Relaxed point defects in SnSi3Ge4 (I-42m)

Each is one defect in a periodic cell, named by the atoms that it adds and removes. Nearby atoms may have rearranged, and its site needn't be the most stable one. Unless it was free, the lattice is the bulk crystal's, which may come from another functional.

One Ge vacancy (Ge23Si18Sn6, charge -4), loosely relaxed in r2SCAN+rVV10:
47
Lattice="2.8347 -8.504 -5.6552 2.8347 8.504 -5.6552 8.504 -2.8347 5.6552" pbc="T T T"
Si 5.592 -2.783 -8.626
Ge 4.341 -4.344 -7.24
Ge 6.973 -1.385 -7.183
Ge 4.287 1.307 -7.182
Si 5.589 -5.736 -5.742
Sn 8.472 -2.887 -5.675
Si 5.634 -0.04 -5.718
Sn 3.864 -7.473 -4.704
Ge 12.918 -4.065 -4.522
Ge 6.93 -4.427 -4.222
Ge 9.999 -1.353 -4.199
Ge 4.286 -1.345 -4.201
Ge 6.981 1.299 -4.234
Ge 4.324 4.336 -4.21
Si 5.604 -8.54 -2.936
Si 2.8 -5.743 -2.942
Si 8.467 -5.728 -2.858
Si 5.624 -2.884 -2.869
Si 11.376 -2.916 -2.949
Si 8.479 -0.023 -2.854
Si 5.67 2.814 -2.877
Si 2.749 -0.088 -2.782
Ge 7.146 -7.275 -1.525
Ge 4.083 -4.214 -1.527
Ge 9.825 -4.185 -1.54
Ge 7.135 -1.541 -1.5
Ge 4.142 1.491 -1.546
Ge 9.804 1.518 -1.497
Ge 7.197 4.132 -1.509
Ge 10.077 -10.094 -1.188
Ge 1.247 -1.26 -1.182
Si 8.532 -8.578 -0.058
Sn 5.677 -5.685 -0.057
Si 2.773 -2.813 -0.074
Sn 11.303 -5.736 -0.037
Si 8.49 -2.873 -0.031
Sn 5.617 -0.025 -0.003
Sn 11.296 -0.037 -0.01
Si 8.549 2.877 0.028
Ge 9.743 -7.184 1.505
Ge 7.162 -4.186 1.495
Ge 4.151 -1.598 1.502
Ge 9.79 -1.536 1.496
Ge 7.192 1.48 1.459
Si 8.545 -5.607 2.896
Si 5.74 -2.793 2.885
Si 8.413 -0.08 2.879

One Ge vacancy (Ge23Si18Sn6, charge -2, atomic moments summing to 1.1 μB), relaxed in r2SCAN+rVV10:
47
Lattice="2.8347 -8.504 -5.6552 2.8347 8.504 -5.6552 8.504 -2.8347 5.6552" pbc="T T T"
Si 5.606 -2.785 -8.585
Si 8.409 -0.093 -8.594
Si 5.58 2.717 -8.604
Ge 4.345 -4.34 -7.237
Ge 6.969 -1.394 -7.156
Ge 4.273 1.291 -7.157
Si 5.557 -5.783 -5.762
Sn 8.454 -2.912 -5.653
Si 5.635 -0.038 -5.696
Si 11.316 -0.048 -5.665
Sn 3.79 -7.558 -4.8
Ge 12.899 -4.057 -4.414
Ge 6.892 -4.464 -4.223
Ge 4.294 -1.37 -4.214
Ge 9.976 -1.375 -4.177
Ge 6.982 1.299 -4.219
Ge 4.329 4.346 -4.192
Si 8.459 -5.731 -2.862
Si 5.623 -2.893 -2.872
Si 11.34 -2.92 -2.89
Si 5.69 2.83 -2.871
Si 2.802 -0.047 -2.831
Si 8.478 -0.016 -2.84
Ge 7.121 -7.277 -1.571
Ge 4.086 -4.247 -1.57
Ge 4.164 1.507 -1.561
Ge 9.795 -4.202 -1.52
Ge 7.135 -1.545 -1.505
Ge 9.81 1.525 -1.488
Ge 7.194 4.142 -1.489
Ge 10.027 -9.941 -1.27
Ge 1.404 -1.295 -1.262
Sn 5.668 -5.699 -0.046
Sn 11.302 -5.738 -0.044
Si 8.489 -2.859 -0.027
Si 2.826 -2.845 -0.034
Sn 5.64 -0.003 -0.021
Sn 11.314 -0.009 -0.009
Si 8.577 2.904 0.039
Ge 7.19 1.513 1.444
Ge 9.75 -7.164 1.506
Ge 7.168 -4.179 1.479
Ge 4.196 -1.575 1.5
Ge 9.807 -1.521 1.474
Si 8.453 -0.035 2.835
Si 8.525 -5.589 2.913
Si 5.754 -2.822 2.912

One Ge vacancy (Ge23Si18Sn6, charge -3, atomic moments summing to 0.6 μB), loosely relaxed in r2SCAN+rVV10:
47
Lattice="2.8347 -8.504 -5.6552 2.8347 8.504 -5.6552 8.504 -2.8347 5.6552" pbc="T T T"
Si 5.592 -2.775 -8.626
Si 8.441 -0.047 -8.564
Si 5.64 2.769 -8.565
Ge 4.351 -4.337 -7.237
Ge 6.969 -1.391 -7.176
Ge 4.288 1.302 -7.18
Si 5.597 -5.734 -5.731
Sn 8.479 -2.893 -5.671
Si 11.372 -0.081 -5.672
Si 5.628 -0.042 -5.707
Sn 3.872 -7.455 -4.684
Ge 12.914 -4.052 -4.531
Ge 6.934 -4.424 -4.218
Ge 4.287 -1.356 -4.199
Ge 9.994 -1.361 -4.187
Ge 6.976 1.296 -4.231
Ge 4.315 4.337 -4.212
Si 8.474 -5.728 -2.853
Si 5.628 -2.88 -2.864
Si 11.376 -2.922 -2.938
Si 8.474 -0.02 -2.851
Si 5.665 2.813 -2.877
Si 2.754 -0.079 -2.793
Ge 7.161 -7.281 -1.535
Ge 4.083 -4.189 -1.52
Ge 9.827 -4.189 -1.537
Ge 7.14 -1.541 -1.503
Ge 4.138 1.494 -1.55
Ge 9.796 1.516 -1.501
Ge 7.187 4.112 -1.503
Ge 10.043 -10.073 -1.254
Ge 1.235 -1.264 -1.239
Sn 5.668 -5.694 -0.052
Si 2.755 -2.795 -0.052
Sn 11.308 -5.735 -0.037
Si 8.494 -2.87 -0.034
Sn 5.622 -0.021 -0.015
Sn 11.3 -0.029 -0.023
Si 8.552 2.866 0.047
Ge 9.767 -7.181 1.511
Ge 7.165 -4.195 1.47
Ge 4.153 -1.575 1.495
Ge 9.805 -1.535 1.479
Ge 7.181 1.471 1.462
Si 8.522 -5.618 2.885
Si 5.725 -2.833 2.875
Si 8.445 -0.079 2.87

One Ge vacancy (Ge23Si18Sn6, charge -1, atomic moments summing to 0.6 μB), loosely relaxed in r2SCAN+rVV10:
47
Lattice="2.8347 -8.504 -5.6552 2.8347 8.504 -5.6552 8.504 -2.8347 5.6552" pbc="T T T"
Si 8.41 -0.146 -8.591
Si 5.535 2.682 -8.634
Si 5.632 -2.806 -8.538
Ge 4.332 -4.354 -7.226
Ge 6.978 -1.407 -7.122
Ge 4.265 1.295 -7.133
Si 5.517 -5.835 -5.777
Si 11.293 -0.053 -5.676
Si 5.64 -0.035 -5.69
Sn 8.436 -2.941 -5.621
Sn 3.795 -7.656 -4.776
Ge 12.905 -4.059 -4.288
Ge 6.857 -4.51 -4.211
Ge 4.303 -1.381 -4.222
Ge 9.971 -1.386 -4.168
Ge 6.984 1.304 -4.213
Ge 4.343 4.361 -4.186
Si 8.454 -5.744 -2.865
Si 5.618 -2.905 -2.872
Si 2.832 -0.024 -2.856
Si 5.705 2.847 -2.869
Si 11.317 -2.908 -2.843
Si 8.488 -0.005 -2.838
Ge 7.099 -7.285 -1.588
Ge 4.07 -4.274 -1.602
Ge 4.176 1.521 -1.572
Ge 9.77 -4.212 -1.509
Ge 7.131 -1.537 -1.508
Ge 9.829 1.541 -1.484
Ge 7.196 4.177 -1.491
Ge 9.987 -9.897 -1.343
Ge 1.481 -1.273 -1.284
Sn 5.663 -5.7 -0.054
Sn 11.297 -5.739 -0.047
Si 8.478 -2.855 -0.027
Si 2.834 -2.847 -0.047
Sn 5.663 0.031 -0.025
Sn 11.319 0.012 0.006
Si 8.614 2.964 0.009
Ge 7.226 1.561 1.434
Ge 9.737 -7.165 1.489
Ge 7.161 -4.172 1.479
Ge 4.212 -1.572 1.471
Ge 9.808 -1.52 1.466
Si 8.459 -0.018 2.808
Si 8.531 -5.562 2.921
Si 5.742 -2.809 2.885

One Ge vacancy (Ge23Si18Sn6, charge +1, atomic moments summing to 0.5 μB), relaxed in r2SCAN+rVV10:
47
Lattice="2.8347 -8.504 -5.6552 2.8347 8.504 -5.6552 8.504 -2.8347 5.6552" pbc="T T T"
Si 8.393 -0.133 -8.594
Si 5.527 2.708 -8.607
Si 5.685 -2.814 -8.516
Ge 4.324 -4.337 -7.233
Ge 6.972 -1.369 -7.114
Ge 4.28 1.297 -7.128
Si 5.506 -5.826 -5.769
Si 11.266 -0.024 -5.663
Sn 8.49 2.803 -5.686
Sn 8.439 -2.94 -5.635
Si 5.621 -0.028 -5.649
Sn 3.648 -7.694 -4.897
Ge 12.868 -4.124 -4.254
Ge 6.847 -4.488 -4.22
Ge 4.285 -1.393 -4.202
Ge 9.95 -1.374 -4.186
Ge 6.986 1.301 -4.2
Ge 4.366 4.335 -4.176
Si 8.464 -5.717 -2.879
Si 5.622 -2.892 -2.863
Si 11.32 -2.855 -2.846
Si 2.819 -0.013 -2.843
Si 8.476 -0.014 -2.835
Si 5.705 2.827 -2.844
Ge 7.093 -7.245 -1.626
Ge 4.092 -4.27 -1.608
Ge 4.169 1.504 -1.552
Ge 9.788 -4.201 -1.535
Ge 7.142 -1.546 -1.517
Ge 9.826 1.516 -1.508
Ge 7.195 4.159 -1.486
Ge 9.984 -9.836 -1.332
Ge 1.506 -1.357 -1.311
Sn 11.297 -5.718 -0.054
Si 2.872 -2.866 0.004
Si 8.495 -2.847 -0.039
Sn 5.679 0.017 -0.034
Sn 11.326 0.028 0.005
Si 8.615 2.921 0.008
Ge 9.824 -1.522 1.449
Ge 7.212 1.548 1.433
Ge 9.748 -7.153 1.466
Ge 7.182 -4.174 1.457
Ge 4.242 -1.55 1.489
Si 8.493 -0.017 2.798
Si 8.517 -5.581 2.917
Si 5.775 -2.839 2.929

One Si vacancy (Ge24Si17Sn6, charge -4), loosely relaxed in r2SCAN+rVV10:
47
Lattice="2.8347 -8.504 -5.6552 2.8347 8.504 -5.6552 8.504 -2.8347 5.6552" pbc="T T T"
Si 5.661 -2.857 -8.476
Ge 4.599 1.531 -7.411
Ge 4.343 -4.351 -7.074
Ge 6.993 -1.317 -7.138
Sn 2.915 2.763 -5.77
Si 5.594 0.032 -5.726
Si 5.633 -5.759 -5.605
Sn 8.499 -2.827 -5.643
Sn 2.923 -8.402 -5.545
Ge 6.977 -4.35 -4.173
Ge 12.67 -4.313 -4.161
Ge 4.369 -1.352 -4.182
Ge 10.05 -1.326 -4.17
Ge 7.004 1.315 -4.237
Ge 4.334 4.344 -4.224
Ge 4.196 -6.765 -3.891
Si 5.634 -8.472 -2.896
Si 5.686 2.829 -2.877
Si 8.487 -5.675 -2.81
Si 5.609 -2.899 -2.763
Si 2.847 -0.018 -2.834
Si 8.514 0.016 -2.848
Si 11.397 -2.793 -2.75
Ge 3.881 -4.39 -1.778
Ge 7.149 -7.205 -1.47
Ge 9.862 -4.182 -1.458
Ge 7.183 -1.524 -1.51
Ge 4.171 1.529 -1.491
Ge 9.855 1.528 -1.481
Ge 7.174 4.165 -1.486
Ge 9.829 -9.81 -1.416
Ge 1.477 -1.485 -1.443
Sn 5.58 -5.589 -0.125
Si 2.895 -2.892 -0.087
Si 8.504 -2.841 0
Sn 5.668 -0.018 -0.008
Si 8.513 2.841 0
Si 8.549 -8.402 0.059
Sn 11.26 -5.756 0.119
Ge 7.129 -4.168 1.464
Ge 4.127 -1.528 1.479
Ge 9.864 -1.489 1.46
Ge 7.179 1.504 1.49
Ge 9.964 -7.371 1.784
Si 8.521 -5.661 2.77
Si 5.676 -2.802 2.833
Si 8.522 -0.006 2.843

One Si vacancy (Ge24Si17Sn6, charge -2), loosely relaxed in r2SCAN+rVV10:
47
Lattice="2.8347 -8.504 -5.6552 2.8347 8.504 -5.6552 8.504 -2.8347 5.6552" pbc="T T T"
Si 5.664 -2.792 -8.48
Si 8.465 0.014 -8.478
Si 5.688 2.791 -8.461
Ge 4.324 -4.281 -7.113
Ge 6.698 -1.005 -7.106
Ge 4.627 1.023 -7.122
Si 5.695 -5.635 -5.696
Sn 8.364 -2.682 -5.699
Sn 2.988 2.689 -5.682
Si 5.67 5.64 -5.649
Sn 2.926 -2.753 -5.502
Sn 8.421 2.744 -5.544
Ge 6.737 1.044 -4.37
Ge 4.609 -1.04 -4.345
Ge 4.373 -6.96 -4.221
Ge 12.642 -4.362 -4.2
Ge 6.984 -4.292 -4.173
Ge 9.988 -1.306 -4.169
Ge 4.356 4.318 -4.146
Si 5.609 -2.778 -2.862
Si 2.895 -0.061 -2.859
Si 8.446 0.047 -2.862
Si 5.733 2.767 -2.881
Si 8.5 -5.642 -2.812
Si 11.363 -2.848 -2.825
Si 11.34 2.818 -2.797
Ge 9.843 -9.815 -1.479
Ge 7.142 -7.14 -1.474
Ge 4.2 -4.182 -1.467
Ge 1.527 -1.508 -1.474
Ge 7.187 -1.531 -1.496
Ge 9.848 1.445 -1.47
Ge 4.166 1.515 -1.505
Ge 7.122 4.185 -1.49
Ge 9.868 -4.184 -1.442
Si 8.496 -8.486 -0.003
Si 8.516 -2.839 0.01
Sn 0.005 -0.001 0.002
Sn 5.659 -0.014 -0.008
Si 8.48 2.82 -0.002
Ge 9.835 -7.185 1.502
Ge 7.172 -4.189 1.47
Ge 4.15 -1.516 1.498
Ge 9.871 -1.519 1.497
Ge 7.155 1.503 1.49
Si 5.677 -2.837 2.835
Si 8.53 0.024 2.831

One Si vacancy (Ge24Si17Sn6, charge -3, atomic moments summing to 0.6 μB), loosely relaxed in r2SCAN+rVV10:
47
Lattice="2.8347 -8.504 -5.6552 2.8347 8.504 -5.6552 8.504 -2.8347 5.6552" pbc="T T T"
Sn 5.679 -0.003 -11.302
Si 5.703 -2.782 -8.454
Si 8.462 -0.022 -8.451
Si 5.652 2.791 -8.444
Ge 4.335 -4.288 -7.114
Ge 6.721 -1.03 -7.014
Ge 4.604 1.053 -7.031
Si 5.683 -5.652 -5.673
Sn 8.398 -2.724 -5.731
Sn 2.947 2.736 -5.716
Si 5.674 5.643 -5.655
Sn 8.416 2.739 -5.55
Sn 2.927 -2.744 -5.529
Ge 4.617 -1.049 -4.354
Ge 6.71 1.031 -4.395
Ge 4.362 -6.977 -4.179
Ge 12.653 -4.351 -4.167
Ge 6.995 -4.3 -4.175
Ge 9.984 -1.329 -4.178
Ge 4.339 4.323 -4.156
Si 5.613 -2.787 -2.869
Si 2.896 -0.056 -2.876
Si 8.435 0.049 -2.895
Si 5.727 2.763 -2.901
Si 8.5 -5.647 -2.815
Si 11.378 -2.8 -2.808
Si 11.338 2.824 -2.812
Ge 9.839 -9.821 -1.474
Ge 7.146 -7.152 -1.473
Ge 4.196 -4.186 -1.471
Ge 9.874 -4.17 -1.458
Ge 1.529 -1.504 -1.482
Ge 7.188 -1.526 -1.506
Ge 4.159 1.516 -1.505
Ge 9.828 1.461 -1.481
Ge 7.133 4.163 -1.493
Si 8.493 -8.49 0
Si 8.517 -2.833 -0.001
Sn 5.666 -0.01 -0.019
Si 8.499 2.836 -0.005
Ge 9.848 -7.175 1.49
Ge 7.172 -4.186 1.461
Ge 4.154 -1.505 1.493
Ge 9.868 -1.506 1.487
Ge 7.165 1.508 1.484
Si 5.677 -2.843 2.826
Si 8.528 0.017 2.831

One Si vacancy (Ge24Si17Sn6, charge -1, atomic moments summing to 0.6 μB), loosely relaxed in r2SCAN+rVV10:
47
Lattice="2.8347 -8.504 -5.6552 2.8347 8.504 -5.6552 8.504 -2.8347 5.6552" pbc="T T T"
Si 5.658 -2.812 -8.532
Ge 6.711 -1.041 -7.195
Ge 4.613 1.047 -7.195
Ge 4.345 -4.278 -7.128
Si 5.698 -5.603 -5.672
Sn 8.36 -2.658 -5.712
Sn 2.977 2.647 -5.692
Si 5.66 5.634 -5.663
Sn 2.994 -2.68 -5.56
Sn 8.356 2.681 -5.589
Ge 4.373 -6.953 -4.238
Ge 12.634 -4.366 -4.226
Ge 7.007 -4.269 -4.162
Ge 10.005 -1.281 -4.199
Ge 4.639 -1.027 -4.19
Ge 6.707 1.022 -4.225
Ge 4.346 4.296 -4.178
Si 5.638 -8.488 -2.862
Si 2.853 -5.697 -2.85
Si 11.352 -2.841 -2.864
Si 8.51 -5.632 -2.809
Si 5.663 -2.793 -2.797
Si 2.887 -0.013 -2.796
Si 8.466 -0.001 -2.82
Si 5.687 2.787 -2.84
Si 11.342 2.807 -2.808
Si 8.495 5.659 -2.828
Ge 9.837 -9.819 -1.496
Ge 7.142 -7.151 -1.498
Ge 4.172 -4.188 -1.479
Ge 9.869 -4.152 -1.451
Ge 1.516 -1.512 -1.476
Ge 9.859 1.434 -1.469
Ge 7.118 4.189 -1.484
Ge 7.212 -1.54 -1.432
Ge 4.166 1.534 -1.447
Si 8.52 -8.457 -0.028
Sn 5.665 -0.011 0.015
Si 8.473 2.811 -0.016
Si 8.502 -2.884 0.052
Ge 9.88 -7.13 1.463
Ge 7.119 -4.248 1.479
Ge 4.144 -1.532 1.482
Ge 9.858 -1.535 1.517
Ge 7.162 1.505 1.5
Si 8.531 0.025 2.836
Sn 8.504 -2.827 5.645

One Sn vacancy (Ge24Si18Sn5, charge -4), loosely relaxed in r2SCAN+rVV10:
47
Lattice="2.8347 -8.504 -5.6552 2.8347 8.504 -5.6552 8.504 -2.8347 5.6552" pbc="T T T"
Si 5.621 -2.775 -8.584
Ge 4.371 -4.343 -7.179
Ge 6.996 -1.336 -7.175
Ge 4.338 1.329 -7.176
Sn 8.491 -2.852 -5.668
Si 5.662 -0.011 -5.683
Sn 2.839 2.824 -5.652
Si 5.575 -5.756 -5.64
Ge 4.015 -7.336 -4.543
Ge 12.997 -4.027 -4.504
Ge 6.959 -4.396 -4.197
Ge 4.315 -1.314 -4.161
Ge 10.026 -1.33 -4.182
Ge 7.003 1.328 -4.19
Ge 4.358 4.36 -4.177
Si 2.886 -5.758 -2.959
Si 5.594 -8.459 -2.949
Si 11.421 -2.89 -2.94
Si 8.507 -5.685 -2.831
Si 5.661 -2.852 -2.838
Si 8.517 0.005 -2.827
Si 5.681 2.838 -2.826
Si 2.763 -0.069 -2.736
Ge 7.159 -7.227 -1.509
Ge 4.109 -4.186 -1.511
Ge 9.868 -4.146 -1.515
Ge 7.174 -1.509 -1.472
Ge 4.143 1.508 -1.488
Ge 9.837 1.547 -1.468
Ge 7.226 4.157 -1.479
Ge 10.115 -10.092 -1.14
Ge 1.233 -1.205 -1.12
Si 2.786 -2.778 -0.053
Si 8.554 -8.552 -0.049
Sn 11.338 -5.701 -0.009
Sn 5.695 -5.646 -0.018
Si 8.526 -2.842 -0.002
Sn 5.666 0.015 0.026
Si 8.595 2.919 0.06
Ge 9.794 -7.174 1.518
Ge 7.193 -4.155 1.524
Ge 4.168 -1.544 1.514
Ge 9.833 -1.507 1.521
Ge 7.242 1.514 1.497
Si 8.587 -5.585 2.93
Si 5.759 -2.755 2.917
Si 8.45 -0.066 2.921

One Sn vacancy (Ge24Si18Sn5, charge -2), loosely relaxed in r2SCAN+rVV10:
47
Lattice="2.8347 -8.504 -5.6552 2.8347 8.504 -5.6552 8.504 -2.8347 5.6552" pbc="T T T"
Si 5.609 -2.752 -8.566
Ge 4.394 -4.334 -7.167
Ge 7.005 -1.348 -7.164
Ge 4.343 1.322 -7.176
Sn 2.836 -2.874 -5.659
Si 5.657 -0.017 -5.674
Sn 2.859 2.851 -5.678
Si 5.595 -5.747 -5.606
Sn 8.507 -2.848 -5.641
Si 11.429 -0.081 -5.623
Ge 4.059 -7.304 -4.496
Ge 12.953 -4.019 -4.497
Ge 6.974 -4.388 -4.182
Ge 4.328 -1.34 -4.169
Ge 10.036 -1.343 -4.15
Ge 6.986 1.324 -4.185
Ge 4.335 4.38 -4.165
Si 5.605 -8.45 -2.885
Si 2.903 -5.753 -2.906
Si 11.41 -2.911 -2.895
Si 8.519 -5.69 -2.811
Si 5.666 -2.849 -2.819
Si 2.795 -0.025 -2.784
Si 8.509 0.012 -2.825
Si 5.672 2.844 -2.822
Si 8.55 5.671 -2.777
Ge 7.214 -7.256 -1.506
Ge 9.858 -4.154 -1.491
Ge 4.095 -4.149 -1.505
Ge 7.178 -1.503 -1.473
Ge 4.141 1.527 -1.486
Ge 9.824 1.544 -1.476
Ge 7.199 4.137 -1.463
Ge 10.044 -10.053 -1.33
Ge 1.261 -1.228 -1.294
Sn 5.674 -5.68 -0.025
Si 8.515 -2.841 0.003
Si 2.755 -2.741 0.003
Sn 5.653 0.008 0.021
Si 8.588 2.898 0.084
Ge 9.845 -7.185 1.537
Ge 7.175 -4.182 1.48
Ge 4.147 -1.501 1.525
Ge 9.854 -1.492 1.475
Ge 7.208 1.503 1.487
Si 8.536 -5.613 2.886
Si 8.509 -0.047 2.888

One Sn vacancy (Ge24Si18Sn5, charge -3, atomic moments summing to 0.6 μB), relaxed in r2SCAN+rVV10:
47
Lattice="2.8347 -8.504 -5.6552 2.8347 8.504 -5.6552 8.504 -2.8347 5.6552" pbc="T T T"
Si 5.61 -2.763 -8.571
Ge 4.386 -4.34 -7.164
Ge 7.007 -1.344 -7.174
Ge 4.342 1.329 -7.176
Sn 2.834 -2.874 -5.656
Sn 8.505 -2.844 -5.65
Si 5.668 -0.012 -5.689
Sn 2.851 2.84 -5.663
Si 5.593 -5.751 -5.619
Ge 4.046 -7.303 -4.499
Ge 12.956 -4.032 -4.485
Ge 6.971 -4.389 -4.186
Ge 4.332 -1.323 -4.173
Ge 10.037 -1.334 -4.158
Ge 6.992 1.329 -4.187
Ge 4.345 4.377 -4.165
Si 5.606 -8.454 -2.915
Si 2.899 -5.746 -2.923
Si 11.409 -2.902 -2.907
Si 8.515 -5.69 -2.823
Si 5.663 -2.85 -2.83
Si 2.787 -0.049 -2.771
Si 8.511 0.009 -2.828
Si 5.673 2.843 -2.823
Ge 7.193 -7.245 -1.505
Ge 4.105 -4.162 -1.498
Ge 9.858 -4.154 -1.493
Ge 7.173 -1.505 -1.472
Ge 4.141 1.515 -1.486
Ge 9.831 1.543 -1.473
Ge 7.209 4.15 -1.471
Ge 10.066 -10.062 -1.265
Ge 1.251 -1.221 -1.23
Si 8.578 -8.57 -0.006
Sn 5.687 -5.665 -0.025
Si 2.764 -2.759 -0.028
Si 8.512 -2.844 0.003
Sn 5.652 0.005 0.027
Si 8.586 2.904 0.066
Ge 9.821 -7.187 1.532
Ge 7.182 -4.175 1.506
Ge 4.147 -1.526 1.518
Ge 9.844 -1.504 1.495
Ge 7.221 1.506 1.486
Si 8.563 -5.608 2.9
Si 5.727 -2.8 2.887
Si 8.49 -0.049 2.894

One Sn vacancy (Ge24Si18Sn5, charge -1, atomic moments summing to 0.5 μB), loosely relaxed in r2SCAN+rVV10:
47
Lattice="2.8347 -8.504 -5.6552 2.8347 8.504 -5.6552 8.504 -2.8347 5.6552" pbc="T T T"
Si 5.631 -2.737 -8.603
Ge 4.398 -4.299 -7.185
Ge 6.987 -1.329 -7.178
Ge 4.341 1.319 -7.186
Sn 2.84 -2.855 -5.663
Sn 8.511 -2.836 -5.673
Si 5.642 -0.014 -5.67
Sn 2.85 2.839 -5.675
Si 5.626 -5.7 -5.628
Si 11.373 -0.018 -5.613
Si 5.649 5.695 -5.619
Ge 4.082 -7.252 -4.564
Ge 12.913 -4.062 -4.564
Ge 6.987 -4.353 -4.191
Ge 4.315 -1.332 -4.15
Ge 10.013 -1.332 -4.164
Ge 6.986 1.315 -4.188
Ge 4.343 4.346 -4.163
Si 5.593 -8.458 -2.914
Si 2.881 -5.752 -2.923
Si 11.419 -2.887 -2.934
Si 8.519 -5.673 -2.824
Si 5.668 -2.84 -2.818
Si 2.789 -0.012 -2.754
Si 8.492 -0.004 -2.823
Si 5.672 2.819 -2.822
Si 11.365 2.889 -2.731
Si 8.568 5.658 -2.734
Ge 7.184 -7.217 -1.538
Ge 4.12 -4.177 -1.525
Ge 9.874 -4.148 -1.514
Ge 7.172 -1.509 -1.462
Ge 4.154 1.525 -1.47
Ge 9.808 1.516 -1.478
Ge 7.188 4.114 -1.468
Ge 9.995 -9.994 -1.259
Ge 1.346 -1.314 -1.241
Sn 5.679 -5.674 0
Si 8.527 -2.842 -0.001
Sn 5.652 -0.006 0.036
Si 8.557 2.85 0.074
Ge 9.84 -7.159 1.532
Ge 7.198 -4.172 1.499
Ge 4.169 -1.518 1.546
Ge 9.847 -1.5 1.493
Ge 7.195 1.477 1.513
Si 8.521 -0.054 2.921

One interstitial Ge atom (Ge25Si18Sn6, charge +2), relaxed in r2SCAN+rVV10:
49
Lattice="2.8347 -8.504 -5.6552 2.8347 8.504 -5.6552 8.504 -2.8347 5.6552" pbc="T T T"
Sn 5.694 -0.023 -11.272
Si 5.684 -2.819 -8.486
Si 5.667 2.832 -8.476
Ge 4.359 -4.251 -7.072
Ge 6.989 -1.313 -7.136
Ge 4.344 1.325 -7.131
Si 5.669 0.007 -5.664
Sn 8.47 2.833 -5.663
Sn 2.85 2.862 -5.682
Si 5.629 -5.626 -5.626
Sn 8.468 -2.808 -5.632
Si 11.308 0.031 -5.623
Ge 4.341 -6.989 -4.154
Ge 12.667 -4.355 -4.162
Ge 6.994 -4.337 -4.152
Ge 4.367 -1.322 -4.173
Ge 10.012 -1.339 -4.165
Ge 6.989 1.318 -4.165
Ge 4.343 4.372 -4.187
Si 5.671 2.86 -2.874
Si 5.67 -8.477 -2.809
Si 8.481 -5.674 -2.817
Si 5.648 -2.853 -2.823
Si 11.362 -2.823 -2.845
Si 2.842 -0.028 -2.846
Si 8.521 0.015 -2.841
Si 11.375 2.815 -2.79
Si 8.445 5.605 -2.744
Ge 4.015 1.666 -1.607
Ge 7.171 -7.164 -1.457
Ge 4.142 -4.157 -1.474
Ge 9.864 -4.18 -1.537
Ge 1.517 -1.488 -1.471
Ge 7.155 -1.485 -1.515
Ge 9.824 1.517 -1.48
Ge 9.815 -9.843 -1.373
Ge 7.094 4.114 -1.405
Sn 5.512 0.17 -0.144
Sn 11.304 -5.636 0.037
Si 8.539 -2.882 -0.038
Si 2.833 -2.822 -0.019
Si 8.515 2.828 0
Ge 7.048 -1.384 1.398
Ge 9.833 -7.183 1.503
Ge 7.185 -4.241 1.505
Ge 4.126 -1.486 1.493
Ge 9.902 -1.515 1.473
Ge 7.176 1.529 1.497
Si 8.562 0.028 2.914

One interstitial Ge atom (Ge25Si18Sn6, charge -2), loosely relaxed in r2SCAN+rVV10:
49
Lattice="2.8347 -8.504 -5.6552 2.8347 8.504 -5.6552 8.504 -2.8347 5.6552" pbc="T T T"
Ge 7.572 -0.593 -9.152
Si 5.394 -2.914 -8.463
Si 9.599 -0.667 -7.925
Ge 4.175 -4.442 -7.123
Ge 6.504 -1.358 -7.098
Ge 4.303 1.427 -7.13
Sn 8.572 -2.505 -5.969
Si 5.664 -5.596 -5.644
Si 5.476 0.061 -5.579
Si 5.568 5.949 -5.454
Ge 7.083 -4.143 -4.324
Ge 4.251 -6.835 -4.171
Ge 12.613 -4.256 -4.218
Ge 10.043 -1.219 -4.232
Ge 6.958 1.35 -4.215
Ge 4.241 -1.304 -4.101
Ge 4.266 4.44 -4.115
Si 8.53 -5.523 -2.938
Si 5.648 -2.822 -2.852
Si 11.335 -2.738 -2.866
Si 8.516 0.044 -2.888
Si 5.608 2.853 -2.874
Si 2.736 0.017 -2.799
Si 2.877 -5.572 -2.736
Ge 9.637 -9.811 -1.601
Ge 7.218 -1.486 -1.581
Ge 7.128 4.184 -1.567
Ge 7.306 -7.012 -1.53
Ge 9.859 -4.089 -1.528
Ge 4.093 1.549 -1.497
Ge 9.784 1.583 -1.508
Ge 4.066 -3.969 -1.364
Ge 1.402 -1.405 -1.404
Sn 5.778 0.101 -0.152
Sn 5.617 -5.644 -0.094
Si 8.5 -2.816 -0.053
Si 8.457 2.924 -0.052
Sn 11.213 -11.141 -0.031
Si 8.549 -8.373 -0.018
Sn 11.29 -5.644 0.006
Sn 11.29 0.1 -0.006
Ge 4.608 -1.604 1.332
Ge 7.306 -4.31 1.4
Ge 7.189 1.577 1.447
Ge 9.794 -1.477 1.457
Ge 9.895 -7.183 1.559
Si 5.837 -3.032 2.721
Si 8.573 -5.695 2.834
Si 8.385 -0.05 2.787
